Relaxed crystal structures

Mn2Mo3O8 (R3m), relaxed in r2SCAN+U:
{"group": "R3m", "cell": {"a": 5.793, "c": 15.997}, "sites": [["Mo", "9b", 0.8552, 0.1448, 0], ["Mn", "3a", 0, 0, 0.4714], ["Mn", "3a", 0, 0, 0.8264], ["O", "3a", 0, 0, 0.0898], ["O", "3a", 0, 0, 0.6003], ["O", "9b", 0.5089, 0.4911, 0.0698], ["O", "9b", 0.157, 0.843, 0.923]]}

MnMo2O4 (P2), relaxed in r2SCAN:
{"group": "P2", "cell": {"a": 6.393, "b": 5.705, "c": 8.837, "beta": 99.5}, "sites": [["Mn", "2e", 0.2143, 0, 0.1236], ["Mn", "2e", 0.2758, 0.5219, 0.3668], ["Mo", "1a", 0, 0.5783, 0], ["Mo", "1b", 0, 0.0165, 0.5], ["Mo", "1c", 0.5, 0.4961, 0], ["Mo", "1d", 0.5, 0.0892, 0.5], ["Mo", "2e", 0.2424, 0.8264, 0.7319], ["Mo", "2e", 0.2617, 0.2784, 0.7708], ["O", "2e", 0.0053, 0.0579, 0.2628], ["O", "2e", 0.0262, 0.549, 0.7612], ["O", "2e", 0.2203, 0.3028, 0.0022], ["O", "2e", 0.2302, 0.2852, 0.5269], ["O", "2e", 0.2731, 0.7672, 0.9729], ["O", "2e", 0.2764, 0.817, 0.5009], ["O", "2e", 0.4825, 0.549, 0.7619], ["O", "2e", 0.4943, 0.0477, 0.2634]]}

Cs2Mn2O5 (I213), relaxed in r2SCAN+U:
{"group": "I2_13", "cell": {"a": 9.034}, "sites": [["Cs", "8a", 0.4752, 0.4752, 0.4752], ["Mn", "8a", 0.1935, 0.1935, 0.1935], ["O", "8a", 0.2992, 0.2992, 0.2992], ["O", "12b", 0.1979, 0, 0.25]]}

Mn3(TeO3)4 (P-1), relaxed in r2SCAN+U:
{"group": "P-1", "cell": {"a": 6.06, "b": 7.833, "c": 5.405, "alpha": 90.88, "beta": 93.48, "gamma": 87.13}, "sites": [["Mn", "1b", 0, 0, 0.5], ["Mn", "1d", 0.5, 0, 0], ["Mn", "1g", 0, 0.5, 0.5], ["Te", "2i", -0.0165, 0.2604, 0.9812], ["Te", "2i", 0.5043, 0.2582, 0.5033], ["O", "2i", 0.0778, 0.2481, 0.3206], ["O", "2i", 0.5565, 0.2116, 0.1664], ["O", "2i", 0.1902, 0.0821, 0.8635], ["O", "2i", 0.136, 0.4365, 0.8285], ["O", "2i", 0.6851, 0.0733, 0.6426], ["O", "2i", 0.7172, 0.425, 0.577]]}
